Relaxed structures: Fm-3m Au(100) on R-3m GaGeTe(0001)

5 cells of Au(100) on 3 of GaGeTe(0001), with [001] along [1-210]; the film is strained by +2.5% and −1.4% in the plane and −0.9% along its normal. The learned potential PET-MAD placed the film on the substrate, for up to three pairs of terminations. DFT then relaxed up to 6 Å on each side of the interface, with the rest of the substrate held and the rest of the film rigid, and the same atoms of each slab alone.

The interface (Au30Ga12Ge12Te12), relaxed in r2SCAN+rVV10:
66
Lattice="4.0539 0 0 -2.0269 10.5322 0 0 0 46.08" pbc="T T F"
Te 0.008 0.002 6.657
Te 2.035 3.513 6.657
Te 0.008 7.024 6.657
Ga 2.033 1.173 7.914
Ga 0.007 4.684 7.914
Ga 2.033 8.194 7.914
Ge 2.028 1.17 10.337
Ge 0.001 4.681 10.337
Ge 2.028 8.192 10.337
Ge 0 2.341 11.149
Ge 2.027 5.851 11.149
Ge 0 9.362 11.149
Ga 0 2.341 13.573
Ga 2.027 5.851 13.573
Ga 0 9.362 13.573
Te 0 0 14.833
Te 2.027 3.511 14.833
Te 0 7.021 14.833
Te 0 2.341 18.399
Te 2.027 5.851 18.399
Te 0 9.362 18.399
Ga 0 0 19.659
Ga 2.027 3.511 19.659
Ga 0 7.021 19.659
Ge 0 0 22.084
Ge 2.027 3.511 22.084
Ge 0 7.021 22.084
Ge 2.029 1.171 22.884
Ge -0.003 4.681 22.877
Ge 2.028 8.194 22.884
Ga 2.028 1.174 25.319
Ga -0.008 4.673 25.307
Ga 2.013 8.197 25.318
Te 0.004 2.343 26.623
Te 1.991 5.85 26.594
Te 0.011 9.367 26.622
Au 0.93 5.831 29.247
Au 0.995 1.615 29.258
Au 2.972 3.716 29.28
Au -1.057 7.93 29.299
Au 1.015 10.044 29.25
Au 2.969 1.601 31.288
Au 0.973 3.732 31.297
Au -1.028 5.824 31.289
Au 0.982 7.93 31.303
Au -1.076 10.055 31.289
Au 0.961 1.625 33.308
Au 2.996 3.716 33.305
Au 0.976 5.824 33.314
Au -1.054 7.939 33.306
Au 0.964 10.044 33.311
Au 2.995 1.615 35.343
Au 0.968 3.721 35.343
Au -1.059 5.828 35.343
Au 0.968 7.934 35.343
Au -1.059 10.041 35.343
Au 0.965 1.608 37.389
Au 2.992 3.714 37.389
Au 0.965 5.821 37.389
Au -1.062 7.927 37.389
Au 0.965 10.034 37.389
Au 2.992 1.609 39.408
Au 0.966 3.715 39.408
Au -1.062 5.822 39.408
Au 0.966 7.928 39.408
Au -1.061 10.034 39.408

The strained slab of Fm-3m Au(100) alone (Au30), relaxed in r2SCAN+rVV10:
30
Lattice="4.0539 0 0 -2.0269 10.5322 0 0 0 24" pbc="T T F"
Au 0.975 1.619 6.959
Au 3.003 3.725 6.96
Au 0.976 5.83 6.96
Au -1.052 7.937 6.959
Au 0.975 10.044 6.959
Au 3.001 1.619 8.965
Au 0.975 3.725 8.966
Au -1.052 5.832 8.965
Au 0.974 7.938 8.964
Au -1.053 10.045 8.964
Au 0.973 1.62 10.975
Au 3 3.728 10.975
Au 0.973 5.835 10.975
Au -1.054 7.941 10.974
Au 0.973 10.047 10.974
Au 2.999 1.622 13.02
Au 0.972 3.729 13.02
Au -1.055 5.835 13.02
Au 0.972 7.941 13.02
Au -1.055 10.048 13.02
Au 0.968 1.615 15.067
Au 2.995 3.721 15.067
Au 0.968 5.828 15.067
Au -1.059 7.934 15.067
Au 0.968 10.041 15.067
Au 2.996 1.616 17.085
Au 0.969 3.722 17.085
Au -1.058 5.829 17.085
Au 0.969 7.935 17.085
Au -1.058 10.042 17.085
